Relaxed surfaces of LiO2Al7N6 (Pmc21)

Miller indices refer to the conventional cell with roughly a = 3.1 Å, b = 21.5 Å, c = 5.0 Å. A slab's termination, or an adsorbate's site, needn't be the most stable one. Unless it was free, the lattice is the bulk crystal's, which may come from another functional.

A (010) slab (14 Al, 2 Li, 12 N and 4 O atoms), relaxed in r2SCAN:
32
Lattice="3.0885 0 0 0 4.9647 0 0 0 33.7811" pbc="T T F"
O 1.544 2.86 7.191
Li 1.544 4.769 7.19
Al 0 2.355 7.907
O 0 0.56 8.025
N 0 3.011 9.689
Al 0 4.897 9.707
N 1.544 0.528 10.599
Al 1.544 2.428 10.593
N 1.544 3.012 12.389
Al 1.544 4.907 12.394
N 0 0.53 13.298
Al 0 2.426 13.294
N 0 3.012 15.087
Al 0 4.908 15.091
N 1.544 0.53 15.996
Al 1.544 2.425 15.992
N 1.544 3.012 17.785
Al 1.544 4.908 17.789
N 0 0.529 18.694
Al 0 2.425 18.69
N 0 3.012 20.483
Al 0 4.908 20.487
N 1.544 0.529 21.392
Al 1.544 2.425 21.387
N 1.544 3.011 23.182
Al 1.544 4.91 23.188
N 0 0.529 24.092
Al 0 2.414 24.074
O 0 3.042 25.756
Al 0 4.838 25.874
O 1.544 0.378 26.59
Li 1.544 2.287 26.591

A (011) slab (42 Al, 6 Li, 36 N and 12 O atoms), relaxed in r2SCAN with the first 38 atoms held:
96
Lattice="3.0885 0 0 0 22.0796 0 0 0 28.3357" pbc="T T F"
Al 1.544 11.901 11.261
O 1.544 1.066 11.631
N 0 12.915 11.629
Li 1.544 21.183 11.623
Al 0 9.273 11.868
N 1.544 10.286 12.235
Al 0 18.591 12.258
Al 1.544 6.644 12.475
O 0 20.354 12.499
N 0 7.658 12.842
Al 1.544 15.966 12.871
N 1.544 17.844 13.038
Al 0 4.016 13.074
N 1.544 5.029 13.448
Al 0 13.337 13.477
Li 1.544 1.408 13.639
N 0 15.216 13.646
O 0 2.536 14.063
Al 1.544 10.709 14.084
Al 0 20.862 14.21
N 1.544 12.587 14.252
O 1.544 21.727 14.505
Al 0 8.079 14.691
N 0 9.958 14.859
Al 1.544 18.278 14.885
Al 1.544 5.449 15.298
N 0 19.297 15.253
N 1.544 7.329 15.466
Al 0 15.647 15.492
Al 0 2.83 15.824
N 1.544 16.662 15.86
N 0 4.695 16.075
Al 1.544 13.018 16.098
Li 1.544 0.219 16.461
O 1.544 2.182 16.468
N 0 14.032 16.466
Al 0 10.389 16.705
N 1.544 11.403 17.073
Al 0 8.222 7.302
N 1.544 9.06 7.393
Al 1.544 5.431 7.677
O 0 19.264 7.703
Al 0 17.594 7.777
N 0 6.456 7.914
Al 1.544 14.788 7.965
N 1.544 16.679 8.149
Al 0 2.945 8.282
N 1.544 3.895 8.7
Al 0 12.326 8.749
N 0 14.152 8.853
Li 1.544 0.353 9.012
O 0 1.44 9.222
Al 1.544 9.602 9.168
N 1.544 11.496 9.34
Al 0 19.832 9.343
O 1.544 20.679 9.699
Al 0 6.968 9.863
N 0 8.856 9.967
Al 1.544 17.16 10.112
N 0 18.182 10.349
Al 1.544 4.342 10.546
N 1.544 6.221 10.591
Al 0 14.557 10.719
Al 0 1.724 11.03
N 1.544 15.554 11.02
N 0 3.576 11.243
Al 0 19.7 17.13
O 0 21.481 17.212
Al 1.544 7.756 17.37
N 0 8.762 17.615
Al 1.544 17.083 17.774
N 1.544 18.946 17.828
Al 0 5.097 17.958
N 1.544 6.1 18.224
Al 0 14.424 18.339
Li 1.544 2.503 18.439
N 0 16.29 18.459
O 0 3.549 18.811
Al 0 21.923 18.941
Al 1.544 11.771 18.969
N 1.544 13.653 19.087
O 1.544 0.735 19.235
Al 0 9.178 19.559
N 0 11.01 19.564
Al 1.544 19.426 19.775
N 0 20.403 19.919
N 1.544 8.324 20.062
Al 1.544 6.491 20.179
Al 0 16.76 20.413
N 1.544 17.724 20.483
Al 0 3.813 20.612
N 0 5.642 20.675
Al 1.544 14.378 20.799
Li 1.544 1.277 20.993
O 1.544 3.062 21.142
N 0 15.096 21.247

A (110) slab (56 Al, 8 Li, 48 N and 16 O atoms), relaxed in r2SCAN with the first 48 atoms held:
128
Lattice="4.9647 0 0 0 21.7348 0 0 0 26.162" pbc="T T F"
N 0.525 15.324 10.855
Al 2.421 15.319 10.854
N 3.006 17.093 11.109
Al 4.904 17.1 11.11
N 0.525 7.092 11.233
Al 2.421 7.088 11.232
N 3.007 8.862 11.487
Al 4.903 8.867 11.488
O 0.344 20.511 11.599
Li 2.378 20.628 11.616
Li 4.86 0.668 11.871
O 2.827 0.784 11.888
N 0.525 12.433 12
Al 2.421 12.429 11.999
N 3.007 14.203 12.254
Al 4.903 14.208 12.255
N 0.524 4.203 12.378
Al 2.421 4.196 12.377
N 3.007 5.971 12.632
Al 4.904 5.977 12.633
N 0.527 17.781 12.767
Al 2.414 17.768 12.766
O 3.045 19.415 13.002
Al 4.827 19.524 13.018
N 0.525 9.543 13.145
Al 2.421 9.539 13.144
N 3.007 11.314 13.399
Al 4.903 11.318 13.4
Al 2.344 1.333 13.526
O 0.563 1.442 13.542
N 3.009 3.076 13.777
Al 4.897 3.089 13.778
N 0.525 14.886 13.912
Al 2.421 14.88 13.911
N 3.006 16.654 14.166
Al 4.904 16.661 14.167
Al 2.421 6.649 14.289
N 0.525 6.654 14.29
N 3.007 8.424 14.544
Al 4.903 8.428 14.545
O 0.344 20.073 14.656
Li 2.378 20.189 14.673
Li 4.86 0.229 14.928
O 2.827 0.346 14.945
N 0.525 11.995 15.057
Al 2.421 11.99 15.056
N 3.007 13.765 15.311
Al 4.903 13.769 15.312
N 0.561 10.446 7.01
Al 2.319 10.586 7.203
O 0.584 2.361 7.314
N 3.047 12.213 7.28
Al 4.812 12.034 7.431
Al 2.248 2.35 7.706
N 3.023 3.946 7.672
N 0.563 15.777 7.798
Al 4.774 3.804 7.851
Al 2.33 15.915 7.991
N 3.05 17.546 8.06
N 0.548 7.533 8.18
Al 4.817 17.381 8.21
Al 4.93 9.271 8.311
Al 2.305 7.627 8.368
N 3.026 9.308 8.367
O 0.48 21.028 8.723
Li 2.282 21.048 8.692
Li 4.841 0.954 8.761
O 2.837 1.216 8.865
N 0.536 12.886 8.923
Al 2.43 12.908 8.88
Al 4.915 14.666 9.138
N 3.019 14.655 9.175
N 0.53 4.652 9.301
Al 2.425 4.67 9.288
Al 4.917 6.452 9.522
N 3.023 6.426 9.554
N 0.542 18.218 9.707
Al 2.429 18.246 9.666
Al 4.855 19.995 9.934
O 3.069 19.86 9.958
N 0.518 9.977 10.063
Al 2.417 10.004 10.096
N 3.005 11.771 10.328
Al 4.908 11.758 10.339
O 0.565 1.929 10.445
Al 2.335 1.767 10.51
N 3.001 3.537 10.706
Al 4.888 3.543 10.745
N 0.523 3.757 15.435
Al 2.426 3.759 15.439
N 3.001 5.544 15.707
Al 4.899 5.514 15.684
N 0.519 17.319 15.841
Al 2.405 17.314 15.799
Al 4.818 19.089 16.034
O 3.048 18.927 16.102
N 0.542 9.095 16.213
Al 2.436 9.072 16.256
N 3.019 10.864 16.469
Al 4.915 10.855 16.501
Al 2.372 0.859 16.609
O 0.586 0.992 16.585
N 3.024 2.634 16.834
Al 4.909 2.603 16.878
N 0.536 14.434 17.004
Al 2.434 14.42 17.027
N 3.013 16.209 17.254
Al 4.91 16.186 17.265
N 0.545 6.214 17.406
Al 4.79 7.897 17.406
Al 2.449 6.248 17.465
N 3.032 7.987 17.594
O 0.356 19.645 17.677
Li 2.358 19.906 17.783
O 2.963 21.564 17.822
Li 4.764 21.543 17.853
Al 2.333 11.706 17.967
N 0.565 11.537 18.112
Al 4.81 13.173 18.182
Al 2.334 3.475 18.327
N 3.044 13.309 18.371
N 0.568 3.304 18.478
Al 4.802 4.927 18.564
Al 2.289 17.067 18.697
N 3.044 5.067 18.759
Al 4.73 18.517 18.84
N 0.54 16.921 18.878
O 3.066 18.509 19.232

A (021) slab (42 Al, 6 Li, 36 N and 12 O atoms), relaxed in r2SCAN with the first 35 atoms held:
96
Lattice="3.0885 0 0 0 23.6951 0 0 0 27.2133" pbc="T T F"
Al 1.544 8.925 11.168
Al 0 2.167 11.546
Al 0 14.047 11.538
N 1.544 3.236 11.704
N 1.544 15.116 11.691
N 0 8.349 12.08
O 0 20.125 12.154
Al 0 6.475 12.298
Al 0 18.35 12.279
Li 1.544 23.425 12.631
Al 1.544 11.597 12.669
O 0 0.921 12.816
N 0 12.665 12.822
N 1.544 5.899 13.211
N 1.544 17.778 13.195
Al 1.544 4.024 13.43
Al 1.544 15.905 13.415
Al 0 20.972 13.726
Al 0 9.148 13.799
O 1.544 21.878 13.839
N 1.544 10.215 13.952
N 0 3.445 14.345
N 0 15.329 14.326
Al 0 1.568 14.479
Al 0 13.456 14.545
Al 1.544 6.698 14.93
Al 1.544 18.579 14.915
N 0 7.766 15.083
N 0 19.652 15.067
O 1.544 1.065 15.243
N 1.544 12.88 15.457
Li 1.544 22.837 15.636
Al 1.544 11.006 15.675
Al 0 16.128 16.046
Al 0 4.248 16.053
N 1.544 1.097 7.226
N 1.544 13.008 7.191
Al 0 12.18 7.269
Al 0 0.284 7.376
N 0 6.358 7.523
O 0 18.213 7.73
Al 0 4.666 8.004
N 0 10.56 8.2
Al 0 16.601 8.176
Al 1.544 9.593 8.4
Li 1.544 21.475 8.415
O 0 22.51 8.366
N 1.544 3.846 8.668
N 1.544 15.758 8.687
Al 1.544 13.894 8.827
Al 1.544 2 8.866
Al 0 7.07 9.176
Al 0 19.053 9.25
N 1.544 8.168 9.459
O 1.544 19.924 9.458
N 0 1.385 9.799
N 0 13.293 9.755
Al 0 23.226 10.042
Al 0 11.45 10.056
Al 1.544 4.641 10.46
N 0 5.704 10.546
Al 1.544 16.533 10.507
N 0 17.581 10.508
O 1.544 22.703 10.758
N 1.544 10.82 10.867
Li 1.544 20.803 11.238
N 1.544 5.305 16.131
N 1.544 17.182 16.108
N 0 10.414 16.566
O 0 22.182 16.61
Al 0 8.514 16.817
Al 0 20.395 16.791
Li 1.544 1.845 17.133
Al 1.544 13.721 17.2
O 0 2.938 17.252
N 0 14.723 17.288
N 1.544 7.929 17.696
N 1.544 19.821 17.67
Al 1.544 17.921 17.938
Al 1.544 6.018 17.956
Al 0 22.975 18.209
O 1.544 0.195 18.339
Al 0 11.153 18.335
N 1.544 12.232 18.465
N 0 5.44 18.701
N 0 17.371 18.691
Al 0 3.643 18.953
Al 0 15.61 19.118
Al 1.544 20.81 19.23
Al 1.544 8.914 19.252
N 0 9.751 19.54
N 0 21.656 19.513
O 1.544 2.977 19.615
Li 1.544 1.236 19.865
N 1.544 14.905 19.852
Al 1.544 13.181 20.049

A (140) slab (56 Al, 8 Li, 48 N and 16 O atoms), relaxed in r2SCAN:
128
Lattice="4.9647 0 0 0 24.809 0 0 0 23.1051" pbc="T T F"
N 0.533 9.272 7.134
N 0.541 12.386 7.108
N 0.547 15.505 7.079
N 0.561 18.634 7.075
N 0.593 21.769 7.125
O 0.552 3.171 7.209
N 0.518 6.157 7.159
Al 2.282 9.276 7.338
Al 2.29 12.393 7.309
Al 2.297 15.514 7.277
Al 2.312 18.647 7.272
Al 2.332 21.78 7.337
O 0.542 24.787 7.316
Li 2.324 24.792 7.256
Al 2.268 6.157 7.366
Al 2.205 3.022 7.533
Al 4.928 13.957 7.849
Al 4.937 17.079 7.822
Al 4.956 20.208 7.835
Al 4.914 7.728 7.91
Al 4.922 10.839 7.881
N 3.029 13.954 7.929
N 3.038 17.069 7.9
N 3.057 20.185 7.92
O 3.135 23.2 7.874
Al 4.934 23.31 7.921
Li 4.855 1.466 8.003
N 3.003 4.591 8.005
Al 4.89 4.64 7.968
N 3.014 7.716 7.983
N 3.023 10.836 7.958
O 2.892 1.613 8.202
N 0.52 13.96 9.734
N 0.526 17.069 9.709
Al 2.412 17.077 9.737
N 0.54 20.189 9.721
O 0.378 23.173 9.723
N 0.516 4.63 9.804
N 0.513 7.739 9.787
Al 2.399 7.742 9.832
N 0.515 10.85 9.762
Al 2.402 10.853 9.802
Al 2.406 13.966 9.77
Al 2.415 20.192 9.751
Li 2.388 23.301 9.784
Al 2.35 1.501 9.915
O 0.59 1.671 9.917
Al 2.406 4.627 9.887
O 3.063 21.62 10.547
Al 4.902 9.304 10.65
N 3.002 12.415 10.642
Al 4.904 12.416 10.618
N 3.007 15.524 10.617
Al 4.909 15.528 10.582
N 3.015 18.619 10.592
Al 4.916 18.639 10.563
Al 4.85 21.728 10.576
N 3.011 3.079 10.723
Al 4.899 3.087 10.723
N 3.004 6.196 10.697
Al 4.906 6.196 10.683
N 3 9.303 10.669
Li 4.884 24.773 10.673
O 2.858 0.082 10.804
O 0.376 21.651 12.301
N 0.518 12.43 12.436
N 0.521 15.537 12.408
Al 2.424 15.537 12.422
Al 2.416 18.646 12.382
N 0.529 18.654 12.382
Li 2.402 21.769 12.432
Al 2.368 0.005 12.529
N 0.532 3.114 12.513
Al 2.433 3.094 12.542
N 0.525 6.209 12.488
Al 2.426 6.205 12.523
N 0.52 9.318 12.463
Al 2.422 9.317 12.487
Al 2.42 12.429 12.456
O 0.581 0.113 12.558
Al 4.888 17.106 13.218
O 3.072 20.062 13.188
Al 4.832 20.232 13.19
Al 4.888 7.767 13.335
N 2.998 10.883 13.343
Al 4.884 10.88 13.303
N 2.995 13.994 13.318
Al 4.881 13.991 13.273
N 2.998 17.103 13.301
Li 4.871 23.241 13.321
N 3.023 1.544 13.384
Al 4.897 1.541 13.354
N 3.009 4.664 13.397
Al 4.894 4.656 13.368
N 3.002 7.773 13.371
O 2.861 23.369 13.382
O 0.409 20.12 14.903
N 0.54 10.897 15.147
N 0.531 14.017 15.122
N 0.521 17.142 15.1
Al 2.408 17.093 15.137
Li 2.372 20.267 15.102
N 0.574 1.548 15.185
N 0.555 4.664 15.205
N 0.546 7.779 15.176
Al 2.44 10.894 15.224
Al 2.431 14.005 15.195
Al 2.452 23.232 15.185
O 0.652 23.342 15.231
Al 2.474 1.525 15.271
Al 2.455 4.654 15.283
Al 2.446 7.776 15.256
Al 4.687 18.711 15.572
Al 4.75 15.576 15.739
Al 4.794 3.086 15.833
Al 4.78 6.219 15.828
Al 4.772 9.34 15.796
Al 4.765 12.457 15.767
O 3.025 21.755 15.79
Li 4.806 21.75 15.85
Al 4.815 24.762 15.768
N 3.001 15.576 15.947
O 3.034 18.562 15.896
N 3.043 3.099 16.03
N 3.03 6.228 16.026
N 3.023 9.347 15.998
N 3.016 12.461 15.971
N 3.075 24.773 15.98

A (130) slab (56 Al, 8 Li, 48 N and 16 O atoms), relaxed in r2SCAN with the first 48 atoms held:
128
Lattice="4.9647 0 0 0 23.4246 0 0 0 25.7561" pbc="T T F"
N 0.525 7.802 10.922
Al 2.421 7.798 10.92
N 3.007 15.622 10.927
Al 4.903 15.627 10.929
N 0.524 4.714 11.273
Al 2.421 4.708 11.27
N 3.007 12.534 11.278
Al 4.903 12.538 11.28
Al 2.344 1.644 11.633
N 3.007 9.445 11.629
Al 4.903 9.449 11.631
O 0.563 1.745 11.676
O 0.344 21.882 11.942
N 3.007 6.355 11.98
Al 4.904 6.36 11.982
Li 2.378 21.99 11.988
N 3.009 3.261 12.329
Al 4.897 3.273 12.334
N 0.527 18.942 12.357
Al 2.414 18.929 12.351
Li 4.86 0.213 12.697
O 2.827 0.321 12.744
N 0.525 15.848 12.705
Al 2.421 15.843 12.703
O 3.045 20.458 13.009
N 0.525 12.758 13.056
Al 2.421 12.754 13.054
Al 4.827 20.559 13.053
N 0.525 9.669 13.407
Al 2.421 9.665 13.406
N 3.006 17.489 13.412
Al 4.904 17.495 13.415
N 0.525 6.581 13.759
Al 2.421 6.576 13.757
N 3.007 14.401 13.763
Al 4.903 14.405 13.765
N 0.524 3.492 14.11
Al 2.421 3.486 14.107
N 3.007 11.312 14.115
Al 4.903 11.316 14.116
Al 2.344 0.423 14.469
O 0.563 0.524 14.513
N 3.007 8.223 14.466
Al 4.903 8.227 14.468
N 3.007 5.134 14.817
Al 4.904 5.139 14.819
O 0.344 20.661 14.778
Li 2.378 20.769 14.825
N 0.56 18.338 7.035
Al 2.318 18.424 7.258
N 0.545 15.227 7.407
Al 2.295 15.268 7.606
N 0.544 12.139 7.773
N 3.05 19.967 7.762
Al 4.816 19.763 7.864
Al 2.293 12.172 7.967
N 3.026 16.881 8.047
Al 4.929 16.863 7.982
N 0.544 9.048 8.118
Al 2.293 9.081 8.307
N 3.028 13.784 8.422
Al 4.928 13.779 8.353
N 0.532 5.95 8.468
Al 2.284 5.979 8.636
Al 4.929 10.687 8.709
O 0.554 2.981 8.816
N 3.029 10.689 8.774
Al 2.217 2.868 9.1
N 3.03 7.586 9.098
Al 4.932 7.597 9.056
O 0.49 23.147 9.301
Li 2.29 23.152 9.268
N 3.016 4.476 9.428
Al 4.909 4.527 9.433
N 0.543 20.179 9.525
Al 2.427 20.219 9.49
Li 4.858 1.328 9.785
O 2.874 1.532 9.925
N 0.517 17.073 9.861
Al 2.413 17.098 9.885
N 0.517 13.978 10.226
Al 2.403 13.991 10.248
O 3.074 21.697 10.189
Al 4.859 21.837 10.204
N 0.518 10.889 10.577
Al 2.403 10.897 10.604
N 3.006 18.726 10.58
Al 4.908 18.727 10.576
N 3.007 2.049 15.147
Al 4.879 2.038 15.133
N 0.521 17.689 15.198
Al 2.405 17.692 15.157
Li 4.844 22.386 15.509
O 2.831 22.516 15.511
N 0.544 14.605 15.556
Al 2.437 14.572 15.579
Al 4.817 19.347 15.849
N 0.556 11.524 15.939
O 3.051 19.163 15.864
Al 2.458 11.525 15.988
N 0.558 8.431 16.284
Al 2.459 8.432 16.337
N 3.014 16.245 16.264
Al 4.909 16.229 16.27
Al 4.79 13.147 16.391
N 0.559 5.341 16.632
N 3.033 13.171 16.581
Al 2.46 5.338 16.69
Al 4.786 10.044 16.744
N 0.565 2.251 16.948
N 3.036 10.07 16.925
Al 2.465 2.244 17.022
Al 4.786 6.949 17.095
N 3.037 6.979 17.274
Al 2.433 22.591 17.319
Al 4.79 3.846 17.43
O 0.634 22.691 17.376
N 3.04 3.884 17.618
O 0.372 19.425 17.576
Al 4.801 0.746 17.724
Li 2.359 19.644 17.712
N 3.062 0.785 17.924
Al 2.293 16.678 17.886
N 0.542 16.489 18.021
O 3.008 21.212 18.124
Li 4.788 21.197 18.229
Al 4.733 18.04 18.405
O 3.07 17.925 18.785

A (120) slab (56 Al, 8 Li, 48 N and 16 O atoms), relaxed in r2SCAN:
128
Lattice="4.9647 0 0 0 22.3834 0 0 0 26.4207" pbc="T T F"
N 0.568 16.876 6.988
Al 2.328 16.983 7.196
N 3.059 18.577 7.522
O 0.585 2.765 7.722
N 0.551 13.809 7.748
Al 4.826 18.387 7.651
Al 2.303 13.871 7.941
Al 2.249 2.706 8.11
Al 4.937 15.513 8.091
N 3.032 15.537 8.155
N 3.024 4.29 8.309
Al 4.775 4.116 8.465
N 0.548 10.768 8.526
Al 2.298 10.825 8.719
O 0.502 21.93 8.738
Li 2.301 21.956 8.681
N 3.033 12.494 8.931
Al 4.934 12.477 8.86
Li 4.848 1.185 8.968
O 2.847 1.425 9.098
Al 2.438 19.043 9.204
N 0.547 7.732 9.304
N 0.553 19.008 9.251
Al 2.303 7.793 9.511
Al 4.932 9.446 9.646
N 3.031 9.464 9.72
O 3.086 20.586 9.754
Al 4.872 20.722 9.766
N 0.527 15.969 9.924
N 0.533 4.739 10.021
Al 2.427 4.765 10.017
Al 2.422 15.993 9.952
N 3.023 6.459 10.535
Al 4.915 6.483 10.49
N 3.014 17.691 10.457
Al 4.915 17.687 10.461
N 0.525 12.924 10.689
Al 2.413 12.941 10.72
Al 2.341 1.736 10.805
O 0.571 1.9 10.764
Al 4.916 14.66 11.136
N 3.012 14.659 11.155
Al 4.891 3.45 11.304
N 3.005 3.453 11.264
N 0.524 9.893 11.475
Al 2.413 9.91 11.516
O 0.365 20.971 11.507
Li 2.377 21.094 11.491
N 3.01 11.636 11.94
Al 4.915 11.63 11.919
Li 4.873 0.418 11.957
O 2.84 0.563 12.018
N 0.531 18.108 12.206
Al 2.416 18.115 12.184
N 0.525 6.873 12.267
Al 2.418 6.879 12.302
N 3.008 8.614 12.737
Al 4.911 8.611 12.721
O 3.049 19.683 12.706
Al 4.828 19.798 12.712
N 0.527 15.084 12.899
Al 2.422 15.085 12.901
N 0.527 3.887 13.013
Al 2.422 3.877 13.014
N 3.009 16.792 13.408
Al 4.904 16.801 13.407
N 3.01 5.595 13.522
Al 4.904 5.594 13.52
Al 2.345 0.88 13.709
O 0.567 0.996 13.714
N 0.526 12.065 13.684
Al 2.428 12.068 13.699
Al 4.9 13.8 14.119
N 3.014 2.571 14.215
Al 4.898 2.564 14.236
N 3.007 13.806 14.153
O 0.357 20.116 14.402
N 0.527 9.042 14.48
Al 2.432 9.049 14.502
Li 2.391 20.261 14.464
N 3.006 10.785 14.946
Al 4.896 10.768 14.905
Li 4.859 21.969 14.929
O 2.847 22.091 14.914
Al 2.409 17.229 15.116
N 0.523 17.225 15.157
N 0.529 6.02 15.266
Al 2.434 6.019 15.284
Al 4.824 18.943 15.615
Al 4.895 7.738 15.701
N 3.007 7.754 15.732
O 3.053 18.778 15.657
N 0.54 14.22 15.885
Al 2.433 14.196 15.931
N 0.532 2.988 15.964
Al 2.433 2.992 15.96
N 3.015 15.94 16.4
Al 4.909 15.914 16.404
N 3.009 4.71 16.497
Al 4.904 4.686 16.469
O 0.604 0.093 16.667
N 0.549 11.215 16.701
Al 2.389 22.34 16.654
Al 2.45 11.233 16.775
Al 4.785 12.886 16.91
N 3.029 12.947 17.117
Al 4.92 1.636 17.217
N 3.035 1.671 17.17
O 0.365 19.254 17.323
N 0.55 8.185 17.49
Li 2.366 19.494 17.453
Al 2.452 8.202 17.56
Al 4.781 9.854 17.701
O 2.985 21.132 17.683
Li 4.783 21.106 17.739
N 3.03 9.911 17.895
Al 2.293 16.562 17.955
N 0.542 16.389 18.112
N 0.55 5.141 18.266
Al 2.454 5.166 18.33
Al 4.732 17.972 18.311
Al 4.786 6.807 18.48
N 3.033 6.87 18.673
O 3.067 17.913 18.698
Al 2.343 2.292 18.77
N 0.576 2.102 18.899
Al 4.81 3.696 19.224
N 3.051 3.803 19.433

A (021) slab (42 Al, 6 Li, 36 N and 12 O atoms), relaxed in r2SCAN with the first 35 atoms held:
96
Lattice="3.0885 0 0 0 23.6951 0 0 0 27.2083" pbc="T T F"
N 1.544 15.116 11.149
N 1.544 3.236 11.163
N 0 8.349 11.538
O 0 20.125 11.613
Al 0 18.35 11.737
Al 0 6.475 11.757
Al 1.544 11.597 12.127
Li 1.544 23.425 12.089
O 0 0.921 12.274
N 0 12.665 12.28
N 1.544 5.899 12.669
N 1.544 17.778 12.653
Al 1.544 4.024 12.888
Al 1.544 15.905 12.873
Al 0 20.972 13.184
Al 0 9.148 13.257
O 1.544 21.878 13.297
N 1.544 10.215 13.411
N 0 3.445 13.804
N 0 15.329 13.785
Al 0 1.568 13.938
Al 0 13.456 14.003
Al 1.544 6.698 14.388
Al 1.544 18.579 14.373
N 0 7.766 14.541
N 0 19.652 14.525
O 1.544 1.065 14.701
N 1.544 12.88 14.915
Al 1.544 11.006 15.134
Li 1.544 22.837 15.094
Al 0 4.248 15.512
Al 0 16.128 15.504
N 1.544 5.316 15.67
N 1.544 17.196 15.657
N 0 10.43 16.046
N 0 6.312 6.974
O 0 18.249 7.192
Al 0 4.649 7.481
Li 1.544 21.691 7.525
Al 0 16.685 7.75
Al 1.544 9.675 7.839
N 0 10.566 7.779
O 0 22.482 7.849
N 1.544 3.776 8.103
N 1.544 15.761 8.167
Al 0 7.127 8.591
Al 1.544 2.069 8.713
Al 1.544 14.037 8.737
Al 0 19.203 8.653
N 1.544 8.167 8.902
O 1.544 19.964 8.929
N 0 1.386 9.327
N 0 13.301 9.297
Al 0 11.354 9.438
Al 0 23.129 9.409
Al 1.544 4.682 9.936
N 0 17.589 9.943
N 0 5.692 9.998
Al 1.544 16.601 10.023
O 1.544 22.791 10.28
N 1.544 10.844 10.387
Al 1.544 8.919 10.633
Li 1.544 20.881 10.665
Al 0 2.168 11.085
Al 0 14.045 11.113
O 0 22.195 15.999
Al 0 8.544 16.343
Al 0 20.432 16.297
Li 1.544 1.798 16.557
O 0 2.966 16.718
Al 1.544 13.704 16.654
N 0 14.743 16.75
N 1.544 19.839 17.142
N 1.544 7.929 17.19
Al 1.544 6.075 17.425
Al 1.544 18.003 17.411
Al 0 22.984 17.6
O 1.544 0.254 17.668
Al 0 11.138 17.803
N 1.544 12.256 17.892
N 0 5.404 18.316
N 0 17.367 18.301
Al 0 3.533 18.419
Al 0 15.517 18.561
N 0 21.763 18.915
Al 1.544 8.821 19.047
N 0 9.79 18.986
Al 1.544 20.792 18.99
O 1.544 2.92 19.102
Li 1.544 1.075 19.309
N 1.544 14.878 19.339
Al 1.544 13.127 19.502
Al 0 6.518 19.819
Al 0 18.495 19.803
N 1.544 7.29 20.126
N 1.544 19.275 20.095

A (032) slab (70 Al, 10 Li, 60 N and 20 O atoms), relaxed in r2SCAN with the first 60 atoms held:
160
Lattice="3.0885 0 0 0 45.5334 0 0 0 25.7971" pbc="T T F"
O 0 1.168 10.811
Al 0 6.746 10.846
N 0 8.632 10.814
Al 0 14.356 10.839
O 1.544 23.026 10.895
N 1.544 15.404 11.097
Li 1.544 21.073 11.096
Al 1.544 28.662 11.141
N 0 29.709 11.399
Al 0 35.424 11.427
N 0 37.31 11.395
Al 0 42.984 11.356
O 1.544 43.876 11.558
Al 1.544 4.195 11.73
N 1.544 6.082 11.697
Al 1.544 11.806 11.722
N 0 12.854 11.98
Al 0 18.564 12.002
Al 0 26.113 12.017
O 0 20.343 12.054
N 1.544 27.16 12.28
Al 1.544 32.875 12.309
N 1.544 34.761 12.277
Al 1.544 40.486 12.302
Al 0 1.647 12.531
N 0 3.528 12.583
Al 0 9.257 12.604
N 0 41.538 12.56
N 1.544 10.304 12.862
Al 1.544 16.019 12.891
N 1.544 17.904 12.857
Li 1.544 23.58 12.855
O 1.544 1.071 13.24
O 0 24.747 13.157
Al 0 30.325 13.192
N 0 32.211 13.16
Al 0 37.935 13.185
N 1.544 38.983 13.443
Li 1.544 44.652 13.441
Al 1.544 6.708 13.487
N 0 7.755 13.745
N 0 15.355 13.741
Al 0 21.03 13.702
Al 0 13.47 13.773
O 1.544 21.921 13.904
N 1.544 29.661 14.043
Al 1.544 27.774 14.076
Al 1.544 35.385 14.067
N 0 36.432 14.326
Al 0 42.143 14.348
Al 0 4.158 14.362
O 0 43.922 14.4
N 1.544 5.205 14.626
N 1.544 12.806 14.623
Al 1.544 18.531 14.648
Al 1.544 10.92 14.655
N 0 19.584 14.906
Al 0 25.225 14.877
N 0 27.106 14.929
Al 0 32.835 14.95
Al 1.544 10.293 7.301
N 0 11.138 7.303
O 0 18.793 7.409
N 1.544 33.242 7.515
Al 0 17.136 7.643
N 1.544 25.49 7.596
Al 0 24.648 7.661
Al 0 0.088 7.778
O 1.544 44.721 7.844
N 0 1.827 7.882
Al 0 7.619 7.875
Al 1.544 31.549 7.858
N 0 39.936 7.9
Al 1.544 39.108 7.952
N 1.544 8.624 8.149
Al 1.544 14.441 8.233
N 1.544 16.295 8.161
Li 1.544 22.031 8.425
N 0 30.595 8.378
O 0 23.099 8.497
N 1.544 37.391 8.696
Li 1.544 43.05 8.73
Al 0 28.864 8.799
Al 0 36.444 8.806
Al 1.544 5.093 9.018
N 0 6.094 8.976
Al 0 11.846 9.019
N 0 13.752 8.992
Al 0 19.499 8.996
Al 1.544 33.838 9.207
O 1.544 20.379 9.259
Al 1.544 26.156 9.336
N 1.544 28.052 9.302
Al 0 2.462 9.555
N 0 34.861 9.626
Al 0 40.614 9.633
O 0 42.375 9.671
N 1.544 3.559 9.917
N 1.544 11.197 9.888
Al 1.544 9.308 10.008
Al 1.544 16.939 10.062
N 0 17.978 10.163
N 0 25.501 10.186
Al 0 23.61 10.255
Al 0 31.299 10.342
N 1.544 32.285 10.451
N 1.544 39.893 10.453
Al 1.544 38.054 10.668
Li 1.544 0.112 10.861
N 1.544 33.844 15.096
N 1.544 41.464 15.139
Li 1.544 1.634 15.254
Al 1.544 39.611 15.286
O 0 2.741 15.42
O 1.544 24.543 15.424
N 0 10.249 15.461
Al 0 16.032 15.55
Al 0 8.37 15.578
Li 1.544 22.651 15.644
N 1.544 17.025 15.745
Al 1.544 30.276 15.885
N 0 31.274 16.025
N 0 38.897 16.064
Al 0 44.534 16.064
Al 0 37.012 16.176
O 1.544 45.472 16.242
N 1.544 7.663 16.378
Al 1.544 13.345 16.434
Al 1.544 5.766 16.481
N 0 14.444 16.622
O 0 22.063 16.668
Al 0 20.215 16.764
Al 0 27.527 16.771
N 1.544 36.322 16.825
N 1.544 28.646 16.981
Al 1.544 34.503 17.009
N 0 5.062 17.138
Al 1.544 42.153 17.117
Al 0 3.237 17.191
N 0 43.116 17.171
Al 0 10.924 17.436
N 1.544 19.54 17.431
N 1.544 11.904 17.49
N 0 33.726 17.6
Al 1.544 17.733 17.661
O 0 26.1 17.715
Al 0 39.791 17.701
O 1.544 2.524 17.78
Li 1.544 0.746 17.891
Al 0 23.282 17.897
Al 0 31.946 17.919
Al 1.544 8.564 18.006
N 1.544 40.543 18.059
Al 0 15.195 18.272
N 0 16.933 18.32
N 0 9.322 18.371
Li 1.544 25.588 18.436
O 1.544 23.653 18.551
Al 1.544 29.45 18.628
N 1.544 31.186 18.588
